Relaxed crystal structures

Zn2In2O5 (R3m), relaxed in HSE06:
{"group": "R3m", "cell": {"a": 3.429, "c": 34.235}, "sites": [["Zn", "3a", 0, 0, 0], ["Zn", "3a", 0, 0, 0.1595], ["In", "3a", 0, 0, 0.4133], ["In", "3a", 0, 0, 0.5795], ["O", "3a", 0, 0, 0.0804], ["O", "3a", 0, 0, 0.2168], ["O", "3a", 0, 0, 0.3498], ["O", "3a", 0, 0, 0.477], ["O", "3a", 0, 0, 0.9428]]}

MgZn5O6 (P31m), relaxed in HSE06:
{"group": "P31m", "cell": {"a": 5.632, "c": 5.206}, "sites": [["Mg", "1a", 0, 0, 0], ["Zn", "2b", "1/3", "2/3", -0.0021], ["Zn", "3c", 0.3333, 0, 0.5005], ["O", "1a", 0, 0, 0.3794], ["O", "2b", "1/3", "2/3", 0.3807], ["O", "3c", 0.3314, 0, 0.8821]]}

ZnO (I-43m), relaxed in HSE06:
{"group": "I-43m", "cell": {"a": 6.209}, "sites": [["Zn", "8c", 0.1637, 0.1637, 0.1637], ["O", "8c", 0.3375, 0.3375, 0.3375]]}

ZnO (I4/m), relaxed in HSE06:
{"group": "I4/m", "cell": {"a": 8.216, "c": 3.36}, "sites": [["Zn", "8h", 0.2916, 0.1167, 0], ["O", "8h", 0.1154, 0.2886, 0]]}

MgZn5O6 (Cm), relaxed in HSE06:
{"group": "Cm", "cell": {"a": 5.594, "b": 9.688, "c": 5.594, "beta": 109.47}, "sites": [["Mg", "2a", 0, 0, 0], ["Zn", "4b", -0.0005, 0.3333, -0.002], ["Zn", "2a", 0.4988, 0, 0.5005], ["Zn", "4b", 0.5011, 0.3334, 0.5006], ["O", "2a", 0.124, 0, 0.3724], ["O", "4b", 0.1251, 0.3334, 0.3744], ["O", "2a", 0.6275, 0, 0.8755], ["O", "4b", 0.6242, 0.3345, 0.8756]]}

MgZn5O6 (C2), relaxed in HSE06:
{"group": "C2", "cell": {"a": 10.212, "b": 4.568, "c": 6.459, "beta": 108.43}, "sites": [["Mg", "2a", 0, 0, 0], ["Zn", "2b", 0, -0.0036, 0.5], ["Zn", "4c", 0.3333, 0.0009, 0.1665], ["Zn", "4c", 0.3334, -0.0008, 0.6669], ["O", "4c", 0.1656, 0.2482, 0.0826], ["O", "4c", 0.1665, 0.2493, 0.5834], ["O", "4c", 0.5002, 0.2509, 0.2481]]}

MgZn5O6 (P63cm), relaxed in HSE06:
{"group": "P6_3cm", "cell": {"a": 5.613, "c": 10.48}, "sites": [["Mg", "2a", 0, 0, 0], ["Zn", "4b", "1/3", "2/3", -0.0007], ["Zn", "6c", 0.3332, 0, 0.2509], ["O", "2a", 0, 0, 0.1884], ["O", "4b", "1/3", "2/3", 0.1893], ["O", "6c", 0.3314, 0, 0.4396]]}

MgZn5O6 (Pmn21), relaxed in HSE06:
{"group": "Pmn2_1", "cell": {"a": 9.751, "b": 5.54, "c": 5.539}, "sites": [["Mg", "2a", 0, 0.9274, 0.18], ["Zn", "4b", 0.3331, 0.9324, 0.1819], ["Zn", "2a", 0, 0.5681, 0.821], ["Zn", "4b", 0.3333, 0.5712, 0.8207], ["O", "2a", 0, 0.5689, 0.1857], ["O", "4b", 0.3332, 0.5678, 0.1848], ["O", "2a", 0, 0.933, 0.8213], ["O", "4b", 0.3344, 0.9338, 0.8187]]}

MgZn5O6 (Cmc21), relaxed in HSE06:
{"group": "Cmc2_1", "cell": {"a": 9.714, "b": 5.608, "c": 10.497}, "sites": [["Mg", "4a", 0, 0.3334, 0.251], ["Zn", "8b", 0.3334, 0.3333, 0.2497], ["Zn", "4a", 0, -0.0014, 0.0007], ["Zn", "8b", 0.3333, 0.0007, 0.0006], ["O", "4a", 0, 0.0023, 0.1897], ["O", "8b", 0.3344, 0.9989, 0.1897], ["O", "4a", 0, 0.3335, 0.438], ["O", "8b", 0.3334, 0.3332, 0.4388]]}
